Relaxed surfaces of TiSnO4 (Cmmm)

Miller indices refer to the conventional cell with roughly a = 6.7 Å, b = 6.7 Å, c = 3.1 Å. A slab's termination, or an adsorbate's site, needn't be the most stable one. Unless it was free, the lattice is the bulk crystal's, which may come from another functional.

A (010) slab with H2O added as an adsorbate (H2O25Sn6Ti6), relaxed in r2SCAN with the first 22 atoms held:
39
Lattice="6.1427 0 0 0 6.6187 0 0 0 23.829" pbc="T T F"
O 1.536 0 6.159
O 4.607 0 6.159
O 0 2.036 7.121
O 3.071 2.036 7.121
O 0 4.583 7.121
O 3.071 4.583 7.121
Ti 0 0 7.193
Ti 3.071 0 7.193
Sn 1.536 3.309 7.425
Sn 4.607 3.309 7.425
O 1.536 0 8.609
O 4.607 0 8.609
O 1.536 3.309 9.422
O 4.607 3.309 9.422
Sn 1.536 0 10.664
Sn 4.607 0 10.664
O 0 1.344 10.664
O 3.071 1.344 10.664
Ti 0 3.309 10.664
Ti 3.071 3.309 10.664
O 0 5.274 10.664
O 3.071 5.274 10.664
O 1.523 3.292 11.93
O 4.593 3.265 11.874
O 1.573 0.056 12.728
O 4.604 0.076 12.727
Sn 4.545 3.261 13.855
Sn 1.469 3.345 13.999
O 3.063 4.607 14.028
O 6.027 4.608 14.009
Ti 2.874 6.609 14.11
Ti 5.905 6.609 14.133
O 6.086 2.023 14.247
O 3 2.033 14.292
O 1.452 6.435 15.23
O 4.515 6.577 15.211
H 1.408 4.999 15.982
O 1.374 3.993 16.145
H 2.144 3.768 16.679
